Relaxed structures from a DFT study of an O vacancy near the interface of amorphous HfO2 on amorphous InGaZn4O7

They can include metastable forms and reference structures, such as a clean host or a free molecule. Learned potentials proposed many of the starting structures, and made any amorphous part.

A periodic cell (Ga11Hf40In11O156Zn44, charge +1, net moment 1 μB), relaxed in r2SCAN:
262
Lattice="11 0 0 0 11 0 0 0 26.5684" pbc="T T T"
O 4.382 8.756 0.436
O 0.03 7.117 0.485
O 2.983 6.518 0.77
O 9.738 9.483 0.796
In 1.441 2.507 0.904
O 6.829 8.994 0.864
Zn 7.387 7.136 1.146
Zn 0.188 10.773 1.081
O 6.217 5.599 1.324
Zn 5.944 1.863 1.479
O 1.348 4.492 1.499
O 5.211 0.06 1.552
O 1.864 9.957 1.553
In 8.024 10.526 1.594
Zn 2.868 8.384 1.828
O 10.854 1.55 2.028
Zn 4.495 5.946 2.104
Zn 3.353 0.075 2.176
Zn 10.238 7.912 2.186
O 7.81 1.462 2.306
O 2.634 1.852 2.494
O 5.34 3.358 2.5
Zn 5.587 9.098 2.502
O 8.925 4.133 2.649
Zn 6.949 4.37 2.708
O 8.489 7.257 2.748
Ga 9.312 2.368 2.803
O 4.333 7.737 2.992
Zn 1.486 5.16 3.269
O 7.093 9.936 3.547
O 0.141 6.525 3.611
Zn 0.997 1.817 3.748
O 3.462 5.382 3.667
In 3.752 3.192 3.779
O 10.303 9.179 3.876
O 4.03 10.535 3.993
In 9.075 5.716 4.122
Zn 5.83 0.208 4.367
O 1.722 3.508 4.449
O 9.981 1.87 4.518
O 2.225 8.334 4.505
Zn 8.267 8.736 4.518
O 7.127 4.872 4.615
Ga 3.627 6.973 4.725
Zn 10.19 10.932 4.732
Ga 0.434 7.957 4.758
O 5.095 2.034 4.986
O 1.303 0.275 5.092
Ga 2.772 10.003 5.162
Zn 6.43 3.339 5.482
O 8.329 7.19 5.658
O 5.085 7.328 5.787
Zn 1.087 4.668 5.939
O 10.097 4.958 5.856
Zn 9.603 3.063 6.121
Zn 6.586 6.117 6.123
O 8.921 10.336 6.08
O 2.435 6.09 6.237
O 6.048 10.819 6.363
O 0.146 7.922 6.564
Ga 1.222 1.332 6.65
Zn 4.722 1.294 6.743
O 7.816 2.391 6.724
Zn 5.418 8.966 6.739
Ga 7.732 0.472 6.928
O 0.493 2.977 6.931
O 5.395 4.451 6.865
O 3.313 9.448 6.871
In 9.516 6.557 7.333
O 2.899 1.098 7.388
Zn 10.245 9.542 7.372
Zn 3.769 5.272 7.458
Zn 2.026 7.653 7.553
O 0.121 0.282 7.699
O 7.675 5.502 7.948
O 6.409 8.315 8.336
In 6.648 3.608 8.402
O 5.277 1.985 8.484
Ga 2.701 10.43 8.457
O 7.754 0.245 8.743
Zn 0.659 3.86 8.724
O 2.633 4.108 8.842
O 10.732 5.561 8.761
O 3.519 6.87 8.807
O 9.459 8.363 8.753
O 1.493 9.066 8.849
Zn 3.357 2.323 9.183
Ga 0.265 0.891 9.443
Zn 4.677 8.32 9.392
Zn 5.784 0.511 9.606
In 6.777 6.419 9.594
O 4.234 10.21 9.585
O 2.07 0.736 9.825
O 10.692 2.565 9.807
In 7.758 9.318 9.783
O 5.367 4.868 10.021
In 10.989 8.899 10.323
Zn 8.308 1.324 10.438
O 7.417 3.092 10.412
In 3.293 5.47 10.382
O 10.148 10.841 10.407
Ga 10.308 5.892 10.497
O 6.073 7.971 10.829
O 8.45 6.094 10.901
O 4.113 2.038 11.01
O 0.57 7.077 11.133
O 6.93 10.95 11.088
Zn 5.608 3.299 11.302
O 8.953 8.833 11.51
In 3.363 10.932 11.5
Zn 8.43 4.245 11.666
Zn 10.793 2.604 11.752
O 10.435 4.527 11.754
O 1.625 9.751 11.971
O 2.321 4.511 12.051
O 3.722 6.851 12.068
O 9.131 1.563 12.323
Zn 2.061 7.903 12.285
Zn 9.445 10.583 12.259
Zn 2.802 2.62 12.397
Ga 5.199 7.909 12.493
Zn 8.296 7.362 12.564
O 4.714 9.682 12.646
O 1.067 1.82 12.943
Zn 6.427 10.704 12.927
O 5.139 3.896 13.124
Zn 0.618 5.372 13.098
O 3.694 0.924 13.419
Zn 3.619 5.199 13.362
O 6.506 6.987 13.428
O 8.164 4.07 13.595
Zn 1.1 10.723 13.697
O 6.618 1.52 13.801
Ga 8.327 2.239 13.892
O 9.509 6.672 13.931
O 1.406 7.022 13.882
O 10.204 9.924 13.915
Zn 6.438 5.007 14.009
O 7.179 9.553 14.306
Zn 10.777 8.071 14.371
Hf 4.851 2.133 14.609
O 10.908 4.234 14.633
Zn 4.044 10.156 14.622
O 2.951 3.112 14.705
Hf 1.013 2.548 14.928
O 4.486 8.17 14.888
O 2.194 9.541 14.941
O 9.412 1.579 15.245
O 3.339 5.668 15.167
Hf 9.256 5.226 15.335
Hf 8.754 10.313 15.395
O 1.025 0.695 15.519
Hf 6.481 7.83 15.522
O 7.22 5.873 15.609
Hf 2.589 7.516 15.606
O 5.243 3.668 15.947
O 4.751 0.649 16.008
O 0.623 7.926 16.24
O 8.438 8.356 16.159
O 8.174 3.765 16.3
O 7.537 0.516 16.532
Hf 3.331 4.306 16.631
O 10.234 9.982 16.667
O 1.574 3.21 16.784
Hf 1.302 10.185 16.852
O 5.912 9.186 17.026
O 9.753 6.006 17.125
O 5.439 6.654 17.088
Hf 8.667 2.102 17.31
O 2.902 8.777 17.283
Hf 6.541 4.772 17.391
Hf 10.027 8.014 17.48
Hf 5.862 0.139 17.65
O 2.627 6.04 17.585
O 1.896 0.634 18.082
Hf 4.551 8.086 18.178
O 10.125 1.007 18.304
O 10.158 3.504 18.268
O 4.668 4.29 18.316
O 7.191 2.939 18.427
Hf 0.853 2.245 18.503
O 0.272 9.339 18.723
O 7.652 5.816 18.765
O 8.687 8.756 18.947
O 7.513 0.409 19.028
O 4.835 9.941 19.03
O 2.209 3.71 19.148
O 5.028 1.533 19.197
Hf 9.514 5.162 19.24
O 0.231 6.731 19.192
Hf 1.968 5.73 19.438
Hf 9.355 10.648 19.606
O 5.639 7.442 19.847
Hf 4.087 3.269 19.977
O 2.909 7.559 19.963
Hf 7.611 7.816 20.344
Hf 7.163 2.059 20.388
Hf 1.123 8.715 20.356
Hf 4.305 0.052 20.552
O 0.593 2.003 20.557
O 8.557 3.738 20.565
O 2.376 10.277 20.55
O 8.974 1.194 20.911
O 8.954 6.553 20.892
O 5.785 3.544 21.045
O 10.871 4.793 20.954
O 3.315 5.022 21.012
O 10.836 10.259 21.134
O 3.241 1.706 21.164
O 6.095 0.534 21.441
O 8.296 9.58 21.375
Hf 10.031 2.821 21.59
Hf 4.577 7.499 21.563
Hf 1.532 0.68 21.831
O 0.207 7.669 21.967
O 4.58 9.507 21.959
O 6.587 8.024 22.216
Hf 10.005 5.912 22.486
O 2.876 7.074 22.615
O 7.568 2.504 22.712
O 5.278 5.943 22.7
Hf 6.438 10.125 22.814
Hf 6.508 4.177 22.891
Hf 9.724 10.018 22.902
O 10.83 1.232 22.982
O 1.665 9.845 23.007
Hf 3.199 4.957 23.066
O 1.679 3.766 23.177
O 8.001 5.657 23.177
O 10.091 3.985 23.298
O 4.628 3.567 23.643
O 8.185 10.989 23.622
Hf 1.395 7.861 23.657
O 2.314 1.213 23.761
O 8.758 8.372 23.835
O 5.661 0.586 24.246
Hf 6.999 7.167 24.16
O 10.869 6.673 24.415
Hf 0.565 2.603 24.478
O 5.839 8.885 24.586
Hf 7.647 1.643 24.72
O 10.915 9.474 24.656
O 2.493 5.998 24.823
Hf 4.042 2.027 24.901
O 7.245 3.794 24.946
Hf 1.885 10.595 24.966
O 9.487 2.111 25.118
Zn 9.153 4.117 25.114
O 2.509 8.646 25.158
O 5.537 6.2 25.299
O 2.425 3.019 25.699
Hf 9.797 8.084 25.695
O 3.636 0.184 25.813
O 10.987 4.129 25.808
Hf 3.947 7.322 25.767
O 8.174 6.923 25.879
O 0.789 0.927 26.03
Hf 5.529 10.286 26.157
O 7.271 0.414 26.323
O 5.309 2.622 26.295
Zn 5.973 4.489 26.296
Hf 1.182 5.62 26.433

A periodic cell (Ga11Hf40In11O156Zn44, charge +2), relaxed in r2SCAN:
262
Lattice="11 0 0 0 11 0 0 0 26.5684" pbc="T T T"
O 3.238 6.416 0.268
O 0.089 7.005 0.602
In 1.619 2.615 0.931
O 6.579 8.854 0.853
O 9.781 9.475 0.954
Zn 7.453 7.115 1.104
O 1.908 9.988 1.121
Zn 0.033 10.945 1.076
Zn 2.936 8.316 1.189
O 6.266 5.578 1.345
O 1.526 4.613 1.388
Zn 6.009 1.797 1.506
In 7.914 10.376 1.593
O 5.34 10.948 1.584
Zn 4.459 5.987 1.899
Zn 3.423 0.073 2.055
O 10.915 1.661 2.056
Zn 10.214 7.844 2.206
O 7.863 1.349 2.314
O 2.693 1.82 2.517
O 5.393 3.275 2.547
O 4.121 7.796 2.641
Zn 5.503 9.078 2.628
O 8.909 4.093 2.701
Zn 6.937 4.369 2.744
Ga 9.308 2.332 2.824
O 8.462 7.241 2.786
Zn 1.482 5.199 3.193
O 3.492 5.421 3.548
O 7.054 9.863 3.575
O 0.125 6.492 3.653
Zn 1.014 1.83 3.76
In 3.774 3.226 3.772
O 10.3 9.159 3.927
O 4.018 10.491 3.92
In 9.046 5.696 4.149
Zn 5.803 0.21 4.357
O 1.73 3.556 4.378
O 9.987 1.84 4.546
O 2.208 8.325 4.535
O 7.103 4.847 4.65
Zn 8.267 8.719 4.563
Ga 3.555 6.958 4.658
Ga 0.424 7.935 4.784
Zn 10.18 10.912 4.762
O 5.052 2.028 5.014
O 1.319 0.276 5.083
Ga 2.781 9.996 5.138
Zn 6.404 3.317 5.513
O 5.094 7.401 5.556
O 8.288 7.163 5.688
Zn 1.055 4.671 5.899
O 10.067 4.934 5.868
Zn 9.585 3.04 6.138
Zn 6.517 6.125 6.098
O 8.894 10.308 6.095
O 2.44 6.069 6.195
O 6.027 10.809 6.337
O 0.122 7.882 6.585
Ga 1.201 1.317 6.652
O 7.792 2.369 6.729
Zn 5.374 8.941 6.717
Zn 4.701 1.26 6.762
Ga 7.705 0.448 6.937
O 0.509 2.982 6.902
O 5.351 4.482 6.862
O 3.321 9.459 6.855
O 2.874 1.091 7.386
In 9.466 6.539 7.352
Zn 10.241 9.524 7.4
Zn 3.705 5.241 7.493
Zn 1.989 7.639 7.563
O 0.049 0.313 7.68
O 7.625 5.484 7.968
O 6.34 8.289 8.313
In 6.581 3.623 8.43
O 5.239 1.984 8.49
Ga 2.68 10.431 8.453
O 7.69 0.221 8.746
Zn 0.646 3.847 8.72
O 10.698 5.534 8.733
O 3.467 6.872 8.813
O 9.405 8.354 8.755
O 1.419 9.103 8.79
O 2.613 4.117 8.856
Zn 3.319 2.325 9.201
Ga 0.226 0.894 9.439
Zn 4.639 8.322 9.423
Zn 5.747 0.518 9.634
In 6.741 6.422 9.608
O 4.198 10.215 9.578
O 2.035 0.746 9.808
O 10.672 2.57 9.807
In 7.707 9.308 9.801
O 5.338 4.86 10.017
In 10.954 8.923 10.337
O 7.361 3.072 10.411
In 3.277 5.483 10.432
O 10.091 10.863 10.401
Zn 8.269 1.306 10.459
Ga 10.286 5.876 10.471
O 6.046 7.971 10.832
O 8.431 6.082 10.875
O 4.069 2.056 11.026
O 0.553 7.073 11.053
O 6.9 10.947 11.103
Zn 5.564 3.312 11.36
O 8.947 8.839 11.504
In 3.317 10.946 11.513
Zn 8.406 4.224 11.64
O 10.401 4.508 11.725
Zn 10.735 2.58 11.772
O 1.575 9.741 11.897
O 2.266 4.54 12.034
O 3.711 6.851 12.081
Zn 2.051 7.902 12.19
O 9.064 1.554 12.348
Zn 9.397 10.585 12.288
Zn 2.718 2.622 12.385
Zn 8.307 7.355 12.541
Ga 5.161 7.926 12.559
O 4.709 9.715 12.574
O 0.998 1.74 12.942
Zn 6.383 10.753 12.965
Zn 0.524 5.402 13.089
O 5.105 3.967 13.162
O 3.685 0.908 13.442
O 6.551 7.03 13.403
Zn 3.442 5.091 13.549
O 8.122 4.052 13.557
Zn 1.036 10.781 13.68
O 6.516 1.585 13.809
O 1.382 7.054 13.786
Ga 8.254 2.222 13.937
Zn 6.429 5.09 13.923
O 9.544 6.602 13.858
O 10.198 9.915 13.925
O 7.181 9.605 14.328
O 2.886 3.164 14.405
Zn 10.73 8.05 14.361
O 10.877 4.185 14.604
Zn 4.039 10.22 14.571
Hf 4.763 2.217 14.65
O 4.52 8.187 14.718
O 2.161 9.639 14.847
Hf 1.051 2.58 14.938
O 9.332 1.512 15.265
Hf 9.196 5.156 15.267
O 3.133 5.704 15.367
Hf 2.589 7.659 15.429
Hf 8.783 10.287 15.445
Hf 6.505 7.857 15.541
O 0.98 0.759 15.616
O 7.188 5.865 15.573
O 4.703 0.667 16.008
O 5.047 3.704 16.079
O 8.469 8.311 16.123
O 8.091 3.682 16.244
O 0.651 7.884 16.173
O 7.504 0.443 16.565
O 1.724 3.228 16.769
O 10.259 9.929 16.76
Hf 1.315 10.188 16.893
Hf 3.309 4.535 17.001
O 9.652 5.941 17.021
O 5.401 6.655 17.045
O 2.946 8.802 17.136
O 5.866 9.135 17.055
Hf 8.624 2.049 17.364
Hf 6.567 4.8 17.363
Hf 10.125 7.911 17.502
Hf 5.782 0.086 17.61
O 1.926 0.622 18.134
O 2.856 6.235 18.102
O 10.177 3.451 18.183
Hf 4.417 7.964 18.224
O 10.115 0.979 18.37
Hf 0.891 2.241 18.482
O 7.295 3.112 18.516
O 4.833 4.438 18.455
O 0.575 9.154 18.734
O 7.656 5.926 18.772
O 8.76 8.69 18.887
O 7.447 0.594 18.99
O 0.057 6.524 18.981
O 4.679 9.959 18.994
O 2.299 3.824 19.09
O 4.979 1.634 19.171
Hf 9.505 5.106 19.151
Hf 9.16 10.61 19.607
Hf 1.766 5.806 19.803
O 5.573 7.396 19.871
Hf 4.175 3.376 19.986
Hf 7.589 7.681 20.215
O 2.883 7.673 20.326
Hf 4.372 0.134 20.534
O 0.733 1.983 20.538
Hf 7.193 2.176 20.464
Hf 1.189 8.982 20.577
O 8.642 3.796 20.659
O 0.006 4.67 20.81
O 2.382 10.569 20.839
O 8.975 1.223 20.934
O 9.055 6.567 20.9
O 7.795 9.613 21.013
O 5.834 3.727 21.109
O 10.443 9.956 21.103
O 3.162 4.989 21.191
O 3.493 1.913 21.339
O 6.085 0.693 21.473
Hf 10.145 2.775 21.529
O 0.779 7 21.683
Hf 4.629 7.482 21.671
O 4.767 9.526 21.783
Hf 1.821 1.093 22.072
O 6.663 7.774 22.241
Hf 10.111 5.803 22.398
Hf 6.585 10.048 22.586
O 7.527 2.558 22.757
O 1.09 9.448 22.845
O 4.921 5.826 22.924
O 10.915 1.21 22.979
O 1.75 3.069 23.028
Hf 6.56 4.253 23.007
Hf 3.222 4.443 23.092
Hf 10.05 10.251 23.125
O 10.219 3.92 23.234
O 8.122 5.654 23.281
O 3.485 7.942 23.375
O 8.216 0.009 23.496
Hf 1.52 7.644 23.484
O 4.776 3.379 23.731
O 9.188 8.455 23.768
O 2.503 0.662 23.998
O 10.92 6.556 24.292
Hf 7.466 7.346 24.265
O 5.65 0.574 24.363
O 2.516 5.8 24.424
O 6.227 8.961 24.485
Hf 7.651 1.565 24.691
Hf 0.516 2.441 24.652
Hf 4.115 1.902 25.03
O 7.349 3.743 25.006
Zn 9.23 4.125 25.021
O 10.831 10.118 25.02
O 9.525 2.047 25.124
Hf 4.194 7.078 25.102
O 5.972 6.258 25.291
O 1.48 8.284 25.415
O 2.482 3.077 25.572
Hf 2.039 10.334 25.555
Hf 10.25 8.26 25.703
O 0.051 4.128 25.764
O 8.516 7.23 25.996
O 3.96 8.87 26.012
Hf 5.579 10.236 26.07
O 0.955 1.044 26.207
O 3.73 0.348 26.25
O 7.374 0.299 26.293
Hf 1.264 5.69 26.277
O 5.394 2.623 26.374
Zn 6.129 4.448 26.353

A periodic cell (Ga11Hf40In11O156Zn44, charge +2), relaxed in HSE06:
262
Lattice="11 0 0 0 11 0 0 0 26.5684" pbc="T T T"
O 3.227 6.409 0.238
O 0.098 7.023 0.593
O 6.602 8.882 0.829
In 1.613 2.627 0.92
O 9.774 9.49 0.957
Zn 7.454 7.128 1.098
Zn 2.925 8.335 1.133
O 1.901 10.016 1.093
Zn 0.033 10.962 1.061
O 6.255 5.595 1.344
O 1.516 4.617 1.373
Zn 6.012 1.805 1.488
In 7.913 10.396 1.572
O 5.32 10.96 1.565
Zn 4.457 6.05 1.915
Zn 3.411 0.086 2.059
O 10.922 1.677 2.052
Zn 10.22 7.845 2.208
O 7.882 1.353 2.291
O 2.691 1.844 2.498
O 5.414 3.263 2.573
O 4.108 7.853 2.566
Zn 5.502 9.104 2.589
O 8.905 4.096 2.715
Zn 6.931 4.394 2.748
Ga 9.314 2.338 2.814
O 8.471 7.232 2.79
Zn 1.494 5.206 3.174
O 3.498 5.447 3.568
O 7.053 9.87 3.557
O 0.128 6.485 3.671
Zn 1.02 1.837 3.758
In 3.779 3.229 3.755
O 10.31 9.152 3.94
O 3.994 10.51 3.928
In 9.049 5.687 4.156
Zn 5.782 0.196 4.373
O 1.747 3.564 4.367
O 9.99 1.841 4.532
Zn 8.268 8.688 4.507
O 2.216 8.296 4.58
O 7.108 4.848 4.658
Ga 3.515 6.899 4.777
Ga 0.422 7.925 4.8
Zn 10.174 10.912 4.769
O 5.03 2.047 5.024
O 1.321 0.278 5.089
Ga 2.777 9.983 5.145
Zn 6.396 3.324 5.527
O 5.078 7.389 5.587
O 8.299 7.159 5.686
Zn 1.043 4.642 5.89
O 10.059 4.926 5.871
Zn 9.582 3.027 6.131
Zn 6.521 6.125 6.098
O 8.893 10.333 6.104
O 2.435 6.036 6.236
O 6.02 10.815 6.343
O 0.115 7.872 6.599
Ga 1.203 1.301 6.664
O 7.787 2.367 6.737
Zn 5.362 8.942 6.742
Zn 4.692 1.273 6.769
Ga 7.693 0.452 6.945
O 0.508 2.964 6.905
O 5.359 4.487 6.888
O 3.317 9.471 6.866
O 2.87 1.086 7.402
In 9.459 6.531 7.352
Zn 10.209 9.519 7.397
Zn 3.71 5.224 7.547
Zn 1.962 7.623 7.612
O 0.071 0.289 7.696
O 7.627 5.488 7.992
O 6.328 8.289 8.34
In 6.578 3.63 8.443
O 5.245 1.992 8.497
Ga 2.675 10.427 8.468
O 7.681 0.208 8.749
Zn 0.637 3.845 8.727
O 10.688 5.536 8.736
O 3.456 6.863 8.843
O 9.39 8.352 8.759
O 1.425 9.098 8.822
O 2.609 4.112 8.89
Zn 3.32 2.316 9.213
Ga 0.235 0.882 9.447
Zn 4.631 8.317 9.458
Zn 5.739 0.507 9.629
In 6.74 6.424 9.619
O 4.189 10.212 9.594
O 2.039 0.741 9.818
O 10.683 2.555 9.811
In 7.697 9.307 9.808
O 5.338 4.869 10.023
In 10.933 8.925 10.327
O 7.353 3.078 10.411
O 10.1 10.857 10.408
Zn 8.254 1.307 10.465
In 3.289 5.479 10.457
Ga 10.272 5.884 10.469
O 6.051 7.961 10.846
O 8.422 6.081 10.877
O 4.065 2.048 11.037
O 0.516 7.093 11.057
O 6.9 10.945 11.102
Zn 5.554 3.308 11.365
O 8.933 8.841 11.495
In 3.313 10.946 11.527
Zn 8.41 4.225 11.641
O 10.401 4.513 11.713
Zn 10.729 2.58 11.774
O 1.579 9.759 11.912
O 2.274 4.553 12.045
O 3.701 6.882 12.061
Zn 2.031 7.909 12.183
O 9.056 1.559 12.348
Zn 9.392 10.581 12.287
Zn 2.718 2.63 12.395
Zn 8.299 7.358 12.541
Ga 5.151 7.935 12.566
O 4.706 9.722 12.578
O 0.996 1.758 12.951
Zn 6.371 10.766 12.965
Zn 0.491 5.421 13.1
O 5.101 3.978 13.168
O 3.691 0.916 13.447
O 6.54 7.044 13.413
O 8.118 4.056 13.559
Zn 3.429 5.08 13.573
Zn 1.027 10.787 13.69
O 6.51 1.597 13.808
O 1.375 7.07 13.788
Ga 8.245 2.227 13.933
Zn 6.431 5.099 13.928
O 9.544 6.601 13.856
O 10.184 9.925 13.931
O 7.181 9.622 14.335
O 2.885 3.165 14.417
Zn 10.718 8.058 14.372
O 10.866 4.187 14.61
Zn 4.029 10.23 14.583
Hf 4.761 2.228 14.655
O 4.51 8.194 14.72
Hf 1.046 2.588 14.941
O 2.154 9.657 14.867
O 9.304 1.521 15.269
Hf 9.186 5.163 15.276
O 3.114 5.718 15.381
Hf 2.578 7.673 15.426
Hf 6.503 7.872 15.54
Hf 8.776 10.299 15.457
O 0.959 0.773 15.622
O 7.188 5.878 15.576
O 4.705 0.686 16.012
O 5.038 3.722 16.08
O 8.468 8.322 16.121
O 0.644 7.901 16.176
O 8.081 3.699 16.251
O 7.5 0.45 16.579
O 1.713 3.239 16.768
O 10.253 9.935 16.768
Hf 1.305 10.195 16.897
Hf 3.299 4.544 17.01
O 9.649 5.954 17.023
O 5.407 6.671 17.042
O 5.857 9.149 17.05
O 2.939 8.804 17.137
Hf 8.615 2.064 17.366
Hf 6.559 4.813 17.362
Hf 10.122 7.921 17.508
Hf 5.777 0.101 17.614
O 1.91 0.632 18.132
O 2.858 6.244 18.113
O 10.167 3.458 18.18
Hf 4.423 7.982 18.212
O 10.1 0.993 18.372
Hf 0.88 2.251 18.475
O 7.285 3.124 18.514
O 4.826 4.447 18.451
O 0.574 9.155 18.735
O 7.652 5.939 18.772
O 8.757 8.7 18.889
O 7.438 0.611 18.993
O 0.051 6.528 18.98
O 4.677 9.972 18.99
O 2.298 3.834 19.073
Hf 9.498 5.116 19.149
O 4.97 1.641 19.169
Hf 9.146 10.624 19.61
Hf 1.761 5.818 19.799
O 5.565 7.417 19.868
Hf 4.17 3.387 19.981
Hf 7.583 7.688 20.207
O 2.868 7.679 20.346
Hf 4.367 0.145 20.531
O 0.726 2.004 20.531
Hf 7.186 2.191 20.462
Hf 1.182 9.001 20.58
O 8.636 3.803 20.651
O 10.993 4.682 20.803
O 2.378 10.585 20.847
O 8.966 1.237 20.93
O 9.043 6.57 20.894
O 7.79 9.618 21.003
O 5.824 3.735 21.107
O 10.438 9.975 21.098
O 3.149 4.982 21.177
O 3.492 1.924 21.328
O 6.078 0.703 21.466
Hf 10.136 2.787 21.52
O 0.763 7.01 21.684
Hf 4.623 7.505 21.667
O 4.767 9.541 21.781
Hf 1.816 1.121 22.062
O 6.657 7.785 22.236
Hf 10.103 5.815 22.387
Hf 6.587 10.06 22.572
O 7.516 2.576 22.747
O 1.076 9.451 22.834
O 4.904 5.834 22.908
O 10.913 1.225 22.967
O 1.743 3.083 23.018
Hf 6.547 4.266 23.006
Hf 3.214 4.455 23.077
Hf 10.055 10.263 23.122
O 10.214 3.936 23.219
O 8.116 5.667 23.282
O 3.474 7.947 23.364
O 8.216 0.018 23.485
Hf 1.51 7.65 23.48
O 4.762 3.398 23.726
O 9.192 8.472 23.769
O 2.485 0.69 23.988
O 10.915 6.573 24.29
Hf 7.467 7.367 24.258
O 5.65 0.609 24.365
O 2.498 5.811 24.403
O 6.251 8.996 24.467
Hf 0.512 2.458 24.64
Hf 7.648 1.576 24.669
Hf 4.106 1.923 25.03
O 7.329 3.747 24.997
Zn 9.217 4.131 25.002
O 10.83 10.129 25.018
O 9.519 2.066 25.104
Hf 4.178 7.081 25.089
O 5.965 6.282 25.268
O 1.481 8.305 25.402
Hf 2.031 10.358 25.54
O 2.467 3.095 25.565
Hf 10.25 8.271 25.701
O 0.041 4.139 25.753
O 8.519 7.238 25.986
O 3.971 8.878 25.979
Hf 5.581 10.253 26.054
O 3.729 0.352 26.217
O 0.949 1.069 26.194
O 7.36 0.336 26.289
Zn 6.11 4.47 26.344
Hf 1.257 5.691 26.262
O 5.349 2.66 26.386
